Relaxed structures: Fm-3m NdS(100) on Fm-3m LaSe(100)

9 cells of NdS(100) on 8 of LaSe(100), with [01-1] along [001]; the film is strained by +0.0% and +0.0% in the plane and +0.2% along its normal. The learned potential PET-MAD placed the film on the substrate, for up to three pairs of terminations. DFT then relaxed up to 6 Å on each side of the interface, with the rest of the substrate held and the rest of the film rigid, and the same atoms of each slab alone.

The interface (32 La, 45 Nd, 45 S and 32 Se atoms), relaxed in r2SCAN+rVV10:
154
Lattice="8.6033 8.6033 0 -8.6033 8.6033 0 0 0 38.4" pbc="T T F"
Se -0.001 0.008 6.999
Se -4.303 4.31 6.999
Se -0.001 4.31 6.999
Se 4.301 4.31 6.999
Se -4.303 8.611 6.999
Se -0.001 8.611 6.999
Se 4.3 8.611 6.999
Se -0.001 12.913 6.999
La -2.153 2.159 7.293
La 2.149 2.159 7.293
La -6.455 6.461 7.293
La -2.153 6.461 7.293
La 2.149 6.461 7.293
La 6.45 6.461 7.293
La -2.153 10.762 7.293
La 2.149 10.762 7.293
La -0.001 0.003 10.15
La -4.303 4.304 10.15
La -0.001 4.304 10.15
La 4.301 4.304 10.15
La -4.303 8.606 10.15
La -0.001 8.606 10.15
La 4.301 8.606 10.15
La -0.001 12.908 10.15
Se -2.152 2.154 10.194
Se 2.15 2.154 10.194
Se -6.454 6.455 10.194
Se -2.152 6.455 10.194
Se 2.15 6.456 10.194
Se 6.451 6.455 10.194
Se -2.152 10.757 10.194
Se 2.15 10.757 10.194
Se 4.304 8.608 13.133
Se -4.303 4.314 13.224
La -6.446 6.46 13.175
La -2.162 6.461 13.179
La 2.164 6.467 13.229
La 6.437 6.465 13.228
Se -8.592 8.603 13.224
Se -4.304 8.602 13.249
Se -0.017 8.603 13.216
La -6.445 10.745 13.178
La -2.162 10.744 13.182
La 2.161 10.74 13.228
La 6.44 10.743 13.228
Se -4.303 12.889 13.216
Se -0.001 4.302 13.259
Se -0.002 12.905 13.259
La 4.29 8.591 16.004
La 4.301 4.407 16.226
Se -6.447 6.458 16.192
Se -2.165 6.459 16.203
La 0.105 8.602 16.224
La 8.499 8.603 16.245
Se -6.445 10.74 16.202
Se -2.166 10.739 16.212
La 4.302 12.8 16.245
Se -2.133 2.167 16.349
La 0.002 4.304 16.27
La -4.302 8.603 16.319
La -0.011 12.894 16.27
Se 2.13 6.431 16.352
Se 2.132 10.774 16.35
Se -2.13 15.037 16.35
S 4.345 5.71 19.314
S -4.258 8.64 19.287
S 1.417 8.641 19.314
S 7.287 8.641 19.312
S 4.345 11.582 19.313
S 1.435 2.956 19.428
S -1.338 5.729 19.426
S -1.335 11.563 19.417
S 1.439 14.336 19.437
Nd -1.458 2.837 19.492
Nd 1.546 5.841 19.483
Nd 1.547 11.442 19.487
Nd -1.457 14.445 19.487
Nd -4.247 5.838 19.594
Nd -7.06 8.65 19.594
Nd -1.454 8.65 19.596
Nd -4.247 11.444 19.595
Nd 4.359 8.653 19.66
Nd 4.348 5.787 22.242
Nd -4.253 8.645 22.22
Nd 1.492 8.643 22.243
Nd 7.204 8.643 22.241
Nd 4.348 11.499 22.241
S -1.384 2.911 22.32
Nd 1.47 2.921 22.284
S -4.255 5.762 22.347
Nd -1.373 5.765 22.283
S 1.479 5.774 22.317
S -7.136 8.643 22.347
S -1.372 8.643 22.347
S -4.256 11.526 22.347
Nd -1.375 11.522 22.28
S 1.478 11.514 22.318
S -1.385 14.376 22.318
Nd 1.468 14.366 22.286
S 4.347 8.642 22.362
Nd -1.388 2.907 25.156
S 1.48 2.907 25.156
Nd -4.255 5.775 25.156
S -1.388 5.775 25.156
Nd 1.48 5.775 25.156
S 4.348 5.775 25.156
Nd -7.123 8.643 25.156
S -4.255 8.643 25.156
Nd -1.388 8.643 25.156
S 1.48 8.643 25.156
Nd 4.348 8.643 25.156
S 7.216 8.643 25.156
Nd -4.255 11.511 25.156
S -1.388 11.511 25.156
Nd 1.48 11.511 25.156
S 4.348 11.511 25.156
Nd -1.388 14.378 25.156
S 1.48 14.378 25.156
S -1.387 2.913 28.094
Nd 1.483 2.913 28.113
S -4.255 5.781 28.094
Nd -1.385 5.78 28.113
S 1.48 5.781 28.094
Nd 4.35 5.78 28.113
S -7.123 8.648 28.094
Nd -4.253 8.648 28.113
S -1.387 8.648 28.094
Nd 1.483 8.648 28.113
S 4.348 8.648 28.094
Nd 7.218 8.648 28.113
S -4.255 11.516 28.094
Nd -1.385 11.516 28.113
S 1.481 11.516 28.094
Nd 4.35 11.516 28.113
S -1.387 14.384 28.094
Nd 1.483 14.384 28.113
Nd -1.388 2.913 30.923
Nd -4.256 5.781 30.923
Nd 1.48 5.781 30.923
Nd -7.123 8.649 30.923
Nd -1.388 8.649 30.923
Nd 4.348 8.649 30.923
Nd -4.255 11.516 30.923
Nd 1.48 11.516 30.923
Nd -1.388 14.384 30.923
S 1.48 2.913 31.185
S -1.387 5.781 31.185
S 4.348 5.781 31.185
S -4.255 8.649 31.185
S 1.48 8.649 31.185
S 7.216 8.649 31.185
S -1.387 11.517 31.185
S 4.348 11.517 31.185
S 1.48 14.384 31.185

The strained slab of Fm-3m NdS(100) alone (45 Nd and 45 S atoms), relaxed in r2SCAN+rVV10:
90
Lattice="8.6033 8.6033 0 -8.6033 8.6033 0 0 0 25.6" pbc="T T F"
S 1.478 2.904 6.929
S -1.389 5.772 6.929
S 4.346 5.772 6.929
S -4.257 8.639 6.929
S 1.478 8.639 6.929
S 7.214 8.639 6.929
S -1.389 11.507 6.929
S 4.346 11.507 6.929
S 1.478 14.375 6.929
Nd -1.39 2.904 7.265
Nd -4.257 5.772 7.265
Nd 1.478 5.772 7.265
Nd -7.125 8.639 7.265
Nd -1.39 8.639 7.265
Nd 4.346 8.64 7.266
Nd -4.257 11.507 7.265
Nd 1.478 11.507 7.265
Nd -1.39 14.375 7.265
Nd 1.48 2.902 9.894
Nd -1.389 5.771 9.894
Nd 4.347 5.771 9.894
Nd -4.256 8.638 9.894
Nd 1.48 8.638 9.894
Nd 7.215 8.638 9.894
Nd -1.389 11.506 9.894
Nd 4.347 11.506 9.894
Nd 1.48 14.374 9.894
S -1.388 2.903 9.996
S -4.256 5.77 9.997
S 1.479 5.77 9.996
S -7.124 8.638 9.997
S -1.388 8.638 9.997
S 4.347 8.638 9.997
S -4.256 11.506 9.997
S 1.479 11.506 9.996
S -1.388 14.373 9.996
Nd -1.387 2.9 12.801
S 1.48 2.9 12.801
Nd -4.255 5.768 12.801
S -1.387 5.768 12.801
Nd 1.48 5.768 12.801
S 4.348 5.768 12.801
Nd -7.123 8.636 12.801
S -4.255 8.636 12.801
Nd -1.387 8.636 12.801
S 1.48 8.636 12.801
Nd 4.348 8.636 12.801
S 7.216 8.636 12.801
Nd -4.255 11.504 12.801
S -1.387 11.504 12.801
Nd 1.481 11.504 12.801
S 4.348 11.504 12.801
Nd -1.387 14.371 12.801
S 1.48 14.371 12.801
S -1.387 2.906 15.739
S -4.255 5.774 15.739
S 1.481 5.774 15.739
S -7.122 8.641 15.739
S -1.387 8.641 15.739
S 4.349 8.641 15.739
S -4.255 11.509 15.739
S 1.481 11.509 15.739
S -1.387 14.377 15.739
Nd 1.483 2.906 15.759
Nd -1.385 5.774 15.759
Nd 4.351 5.774 15.759
Nd -4.252 8.641 15.759
Nd 1.483 8.641 15.759
Nd 7.219 8.641 15.759
Nd -1.385 11.509 15.759
Nd 4.351 11.509 15.759
Nd 1.483 14.377 15.759
Nd -1.387 2.906 18.568
Nd -4.255 5.774 18.568
Nd 1.48 5.774 18.568
Nd -7.123 8.642 18.568
Nd -1.387 8.642 18.568
Nd 4.348 8.642 18.568
Nd -4.255 11.509 18.568
Nd 1.48 11.509 18.568
Nd -1.387 14.377 18.568
S 1.481 2.906 18.83
S -1.387 5.774 18.83
S 4.349 5.774 18.83
S -4.255 8.642 18.83
S 1.481 8.642 18.83
S 7.216 8.642 18.83
S -1.387 11.51 18.83
S 4.349 11.51 18.83
S 1.481 14.377 18.83
